Relaxed point defects in CuAl3P2Se2 (P-4m2)

Each is one defect in a periodic cell, named by the atoms that it adds and removes. Nearby atoms may have rearranged, and its site needn't be the most stable one. Unless it was free, the lattice is the bulk crystal's, which may come from another functional.

Al in place of one Cu atom (Al25Cu7P16Se16), relaxed in r2SCAN:
64
Lattice="7.7811 7.7811 0 -7.7811 7.7811 0 0 0 11.1306" pbc="T T T"
Cu -3.89 3.894 0.022
Cu 3.828 3.888 0.015
Cu -0.022 11.703 0.041
Al 0.014 14.346 0.862
Se -1.916 3.928 1.406
Se 1.902 3.935 1.407
Se -1.942 7.778 1.413
Se 1.935 7.778 1.407
Se 5.752 7.867 1.404
Se -1.995 11.61 1.409
Se 1.977 11.605 1.423
Se -5.742 7.883 1.451
Al -1.86 13.59 2.823
Al 1.861 13.592 2.817
Al -1.934 2.026 2.863
Al 1.961 2.049 2.88
Al -1.948 5.851 2.857
Al 1.953 5.855 2.853
Al -1.948 9.703 2.86
Al 1.968 9.694 2.862
P 0.006 1.966 4.212
P -3.926 5.837 4.171
P 3.929 5.838 4.166
P 0.002 5.854 4.204
P -3.885 9.742 4.218
P 0.007 9.734 4.205
P 3.906 9.728 4.209
P 0.005 13.629 4.277
Al -3.891 7.779 5.548
Al 3.899 7.778 5.548
Al 0.005 0.014 5.591
Al -3.886 3.903 5.554
Al 0.001 3.917 5.571
Al 3.901 3.907 5.561
Al 0.003 7.793 5.569
Al 0.006 11.678 5.589
P -1.947 3.906 6.926
P 1.95 3.903 6.922
P -5.819 7.813 6.924
P -1.949 7.79 6.924
P 1.952 7.792 6.925
P 5.824 7.813 6.92
P -1.949 11.676 6.931
P 1.959 11.675 6.93
Al -5.775 5.86 8.232
Al 5.782 5.861 8.222
Al -1.909 1.968 8.288
Al 1.924 1.969 8.29
Al -1.93 5.847 8.269
Al 1.939 5.845 8.265
Al -1.947 9.733 8.279
Al 1.958 9.734 8.278
Se -0.006 13.608 9.614
Se 0.005 1.83 9.72
Se -3.879 5.836 9.713
Se 0.006 5.824 9.707
Se 3.884 5.834 9.705
Se 0.005 9.745 9.714
Se -3.891 9.751 9.701
Se 3.904 9.758 9.697
Cu -0.035 3.811 11.04
Cu -3.871 7.799 11.083
Cu -0.03 7.779 11.108
Cu 3.802 7.807 11.058

Al in place of one Cu atom (Al25Cu7P16Se16, charge +1, atomic moments summing to 0.4 μB), relaxed in r2SCAN:
64
Lattice="7.7811 7.7811 0 -7.7811 7.7811 0 0 0 11.1306" pbc="T T T"
Cu 3.825 3.876 0.004
Cu 3.9 11.66 0.01
Cu -0.018 11.939 0.139
Al 0.006 14.545 0.642
Se -1.918 3.909 1.403
Se 1.908 3.912 1.405
Se -5.736 7.792 1.439
Se -1.943 7.772 1.404
Se 1.941 7.775 1.406
Se 5.74 7.786 1.42
Se -2.008 11.652 1.426
Se 1.995 11.657 1.432
Al -1.939 9.7 2.849
Al -1.931 2.016 2.864
Al 1.947 2.023 2.872
Al -1.93 5.841 2.854
Al 1.938 5.843 2.853
Al 1.952 9.701 2.85
Al -1.961 13.568 2.89
Al 1.966 13.572 2.894
P 0.004 1.945 4.2
P -3.867 5.831 4.223
P 0.003 5.841 4.213
P 3.873 5.833 4.221
P -3.886 9.729 4.193
P 0.005 9.728 4.195
P 3.898 9.724 4.189
P 0.001 13.621 4.212
Al -3.861 3.876 5.573
Al 0.003 3.896 5.571
Al 3.873 3.877 5.574
Al -7.778 7.78 5.569
Al -3.866 7.794 5.566
Al 0.003 7.791 5.57
Al 3.872 7.796 5.566
Al 0.003 11.67 5.563
P -1.926 3.883 6.948
P 1.932 3.883 6.945
P -5.819 7.805 6.906
P -1.931 7.805 6.946
P 1.934 7.805 6.948
P 5.822 7.808 6.904
P -1.953 11.667 6.912
P 1.958 11.664 6.912
Al -5.729 5.85 8.193
Al 5.742 5.854 8.189
Al -1.904 1.943 8.306
Al 1.916 1.943 8.305
Al -1.915 5.844 8.27
Al 1.924 5.843 8.269
Al -1.923 9.747 8.306
Al 1.935 9.746 8.308
Se 0.002 13.63 9.535
Se -3.869 5.814 9.701
Se 0.004 5.842 9.725
Se 3.88 5.812 9.695
Se -3.892 9.74 9.703
Se 3.905 9.743 9.703
Se 0.005 1.808 9.765
Se 0.005 9.838 9.775
Cu -0.033 3.823 11.039
Cu 3.79 7.78 11.04
Cu -3.853 7.78 11.056
Cu -0.024 7.831 11.095
